Relaxed structures: I-42d ZnGeAs2(110) on F-43m GaAs(110)

1 cell of ZnGeAs2(110) on 2 of GaAs(110), with [1-1-1] along [1-1-2]; the film is strained by +1.2% and −0.1% in the plane and −0.4% along its normal. The learned potential PET-MAD placed the film on the substrate, for up to three pairs of terminations. DFT then relaxed up to 6 Å on each side of the interface, with the rest of the substrate held and the rest of the film rigid, and the same atoms of each slab alone.

The interface (48 As, 24 Ga, 12 Ge and 12 Zn atoms), relaxed in r2SCAN+rVV10:
96
Lattice="3.9949 5.6497 0 -3.9949 5.6497 0 0 0 60.48" pbc="T T F"
As -0.008 1.229 7.03
As -0.008 6.878 7.03
Ga -2.005 8.071 7.699
Ga 1.99 8.071 7.699
Ga -0.001 0.015 9.184
Ga -0.001 5.665 9.184
As -2 4.246 9.284
As 1.995 4.246 9.284
As -0.001 1.387 11.249
As -0.001 7.037 11.249
Ga -1.998 8.46 11.281
Ga 1.997 8.46 11.281
Ga 0 0 13.263
As -1.998 4.237 13.263
As 1.997 4.237 13.263
Ga 0 5.65 13.263
As 0 1.412 15.26
Ga -1.997 2.825 15.26
Ga 1.997 2.825 15.26
As 0 7.062 15.26
Ga 0 0 17.258
As -1.998 4.237 17.258
As 1.997 4.237 17.258
Ga 0 5.65 17.258
As 0 1.412 19.255
Ga -1.997 2.825 19.255
Ga 1.997 2.825 19.255
As 0 7.062 19.255
Ga 0 0 21.253
As -1.998 4.237 21.253
As 1.997 4.237 21.253
Ga 0 5.65 21.253
As 0 1.412 23.25
Ga -1.997 2.825 23.25
Ga 1.997 2.825 23.25
As 0 7.062 23.25
As 1.998 4.239 25.235
Ga 0.004 5.649 25.24
Ga 3.994 5.65 25.25
As -1.995 4.236 25.254
Ga 2.003 2.846 27.237
As -0.013 7.062 27.227
Ga 1.996 8.453 27.243
As 0.017 1.412 27.252
As 1.984 4.202 29.241
As -1.982 4.259 29.241
Ga 3.934 5.627 29.24
Ga 0.067 5.67 29.232
As 0.016 1.446 31.232
As -0.007 7.035 31.233
Zn -1.929 8.493 31.236
Ge 1.937 8.451 31.222
As -1.984 4.239 33.198
As 1.988 4.24 33.228
Zn 0.006 5.665 33.223
Ge -0.001 11.279 33.21
As 0.003 1.414 35.189
Zn -1.999 2.827 35.199
As 0.001 7.063 35.214
Ge -1.991 8.47 35.206
Zn -0.002 0.003 37.191
As -1.999 4.243 37.195
As 1.999 4.235 37.191
Ge 0.003 5.645 37.194
As 0.003 1.411 39.187
Ge -1.994 2.821 39.181
As 0.001 7.066 39.181
Zn -1.997 8.474 39.186
As -1.996 4.235 41.173
As 1.996 4.243 41.178
Ge -3.992 5.645 41.177
Zn -0.002 5.652 41.174
As 0.001 1.416 43.164
Zn -1.997 2.825 43.169
As 0.003 7.06 43.169
Ge -1.994 8.471 43.164
Zn -0.002 0.003 45.156
As -1.999 4.243 45.16
As 1.999 4.235 45.156
Ge 0.003 5.645 45.159
Ge -1.994 2.821 47.147
As 0.001 7.066 47.147
As 0.003 1.411 47.152
Zn -1.997 8.474 47.151
As 1.998 4.215 49.135
Zn 0.012 5.642 49.125
Ge 3.983 5.645 49.135
As -1.999 4.232 49.159
As -0.016 1.424 51.116
As 0.052 7.073 51.135
Ge -1.976 8.44 51.149
Zn -1.975 2.911 51.26
Ge -0.1 5.216 52.66
Zn 0.076 10.906 52.7
As 1.95 4.066 53.231
As -1.96 4.076 53.463

The strained slab of I-42d ZnGeAs2(110) alone (24 As, 12 Ge and 12 Zn atoms), relaxed in r2SCAN+rVV10:
48
Lattice="3.9949 5.6497 0 -3.9949 5.6497 0 0 0 35.84" pbc="T T F"
As 0.039 6.896 6.62
As -0.049 1.233 6.875
Zn -1.925 8.048 7.412
Ge 1.889 8.047 7.432
Zn 0.043 5.74 8.836
As -1.942 4.259 8.945
Ge 0.012 11.26 8.95
As 1.985 4.236 8.975
As 0.005 1.385 10.949
As -0.008 7.056 10.933
Zn -1.979 2.808 10.962
Ge 1.984 2.817 10.963
As -1.999 4.239 12.944
As 1.999 4.231 12.939
Ge 0.003 5.641 12.942
Zn 3.993 5.649 12.939
As 0.003 1.407 14.935
As 0.001 7.062 14.93
Zn -1.997 8.47 14.935
Ge 2.001 8.467 14.93
As -1.996 4.231 16.922
As 1.996 4.239 16.926
Zn -0.002 5.649 16.922
Ge 0.003 11.291 16.925
As 0.001 1.412 18.912
As 0.003 7.056 18.918
Ge -1.994 8.467 18.912
Zn 1.998 8.47 18.917
As -1.999 4.239 20.909
As 1.999 4.231 20.904
Ge 0.003 5.641 20.908
Zn 3.993 5.649 20.905
As 0.003 1.407 22.9
As 0.001 7.062 22.895
Zn -1.997 8.47 22.9
Ge 2.001 8.467 22.895
As -1.999 4.228 24.908
As 1.998 4.211 24.883
Zn 0.012 5.638 24.873
Ge 3.983 5.641 24.884
As -0.016 1.42 26.864
As 0.052 7.069 26.883
Ge -1.976 8.437 26.898
Zn -1.975 2.907 27.009
Ge -0.1 5.212 28.408
Zn 0.076 10.902 28.449
As 1.95 4.062 28.98
As -1.96 4.072 29.211
